Relaxed crystal structures

OsAsPo (P21/c), relaxed in r2SCAN:
{"group": "P2_1/c", "cell": {"a": 6.569, "b": 6.458, "c": 6.585, "beta": 113.05}, "sites": [["Os", "4e", 0.2938, 0.0163, 0.2985], ["As", "4e", 0.3599, 0.3518, 0.1657], ["Po", "4e", 0.1546, 0.6246, 0.3647]]}

OsAsTe (F-43m), relaxed in r2SCAN:
{"group": "F-43m", "cell": {"a": 10.151}, "sites": [["Os", "16e", 0.5991, 0.5991, 0.5991], ["As", "16e", 0.3636, 0.3636, 0.3636], ["Te", "16e", 0.8693, 0.8693, 0.8693]]}

OsAsTe (P21212), relaxed in r2SCAN:
{"group": "P2_12_12", "cell": {"a": 5.397, "b": 6.327, "c": 7.058}, "sites": [["Os", "2a", 0, 0, 0.9138], ["Os", "2a", 0, 0, 0.3371], ["As", "4c", 0.1728, 0.3671, 0.8853], ["Te", "4c", 0.22, 0.3691, 0.3668]]}

OsAsTe (P21/c), relaxed in r2SCAN:
{"group": "P2_1/c", "cell": {"a": 7.235, "b": 5.392, "c": 7.256, "beta": 121.66}, "sites": [["Os", "4e", 0.2881, 0.0023, 0.2884], ["As", "4e", 0.4401, 0.3249, 0.5743], ["Te", "4e", 0.9289, 0.2815, 0.0592]]}

OsAsTe (Fdd2), relaxed in r2SCAN:
{"group": "Fdd2", "cell": {"a": 10.763, "b": 12.672, "c": 7.09}, "sites": [["Os", "8a", 0, 0, 0.039], ["Os", "8a", 0, 0, 0.4629], ["As", "16b", 0.0944, 0.176, 0.4943], ["Te", "16b", 0.1034, 0.1896, 0.0059]]}
